Relaxed structures: MnRh2Sb

Films of MnRh2Sb with (100) faces were cut to different thicknesses. Each has the bulk's composition, and bare surfaces. The in-plane lattice was held at the bulk's, and all atoms relaxed.

The (100) surface of MnRh2Sb (I4/mmm), 4.1 Å film, spin-polarized, relaxed in r2SCAN:
8
Lattice="7.0709 0 0 0 4.1601 0 0 0 15.0404" pbc="T T F"
Sb 0 2.08 6.449
Mn 3.535 2.08 6.365
Rh 1.6 0 6.623
Rh 5.47 0 6.623
Rh 1.935 2.08 8.418
Rh 5.136 2.08 8.418
Sb 3.535 0 8.591
Mn 0 0 8.676

The (100) surface of MnRh2Sb (I4/mmm), 4.1 Å film, spin-polarized, relaxed in PBEsol:
8
Lattice="7.1287 0 0 0 4.0841 0 0 0 15.0404" pbc="T T F"
Sb 0 2.042 6.44
Mn 3.564 2.042 6.428
Rh 1.653 0 6.621
Rh 5.475 0 6.621
Rh 1.911 2.042 8.419
Rh 5.218 2.042 8.419
Mn 0 0 8.613
Sb 3.564 0 8.601

The (100) surface of MnRh2Sb (I4/mmm), 6.1 Å film, spin-polarized, relaxed in r2SCAN:
12
Lattice="7.0709 0 0 0 4.1601 0 0 0 17.0808" pbc="T T F"
Sb 0 2.08 6.331
Mn 3.535 2.08 6.403
Rh 1.667 0 6.599
Rh 5.404 0 6.599
Mn 0 0 8.54
Sb 3.535 0 8.54
Rh 1.745 2.08 8.54
Rh 5.326 2.08 8.54
Rh 1.667 0 10.482
Rh 5.404 0 10.482
Sb 0 2.08 10.75
Mn 3.535 2.08 10.678

The (100) surface of MnRh2Sb (I4/mmm), 6.1 Å film, spin-polarized, relaxed in PBEsol:
12
Lattice="7.1287 0 0 0 4.0841 0 0 0 17.0808" pbc="T T F"
Sb 0 2.042 6.323
Mn 3.564 2.042 6.513
Rh 1.691 0 6.646
Rh 5.438 0 6.646
Mn 0 0 8.54
Sb 3.564 0 8.54
Rh 1.639 2.042 8.54
Rh 5.489 2.042 8.54
Rh 1.691 0 10.435
Rh 5.438 0 10.435
Mn 3.564 2.042 10.568
Sb 0 2.042 10.758

The (100) surface of MnRh2Sb (I4/mmm), 8.2 Å film, spin-polarized, relaxed in r2SCAN:
16
Lattice="7.0709 0 0 0 4.1601 0 0 0 19.1212" pbc="T T F"
Sb 0 2.08 6.279
Mn 3.535 2.08 6.368
Rh 1.606 0 6.591
Rh 5.465 0 6.591
Sb 3.535 0 8.419
Rh 1.723 2.08 8.538
Rh 5.348 2.08 8.538
Mn 0 0 8.593
Mn 3.535 2.08 10.529
Rh 1.813 0 10.583
Rh 5.258 0 10.583
Sb 0 2.08 10.702
Rh 1.93 2.08 12.53
Rh 5.141 2.08 12.53
Mn 0 0 12.753
Sb 3.535 0 12.842

The (100) surface of MnRh2Sb (I4/mmm), 8.2 Å film, spin-polarized, relaxed in PBEsol:
16
Lattice="7.1287 0 0 0 4.0841 0 0 0 19.1212" pbc="T T F"
Sb 0 2.042 6.331
Mn 3.564 2.042 6.444
Rh 1.639 0 6.646
Rh 5.489 0 6.646
Sb 3.564 0 8.453
Mn 0 0 8.604
Rh 1.709 2.042 8.569
Rh 5.42 2.042 8.569
Mn 3.564 2.042 10.517
Rh 1.856 0 10.552
Rh 5.273 0 10.552
Sb 0 2.042 10.669
Rh 1.925 2.042 12.475
Rh 5.204 2.042 12.475
Mn 0 0 12.678
Sb 3.564 0 12.79
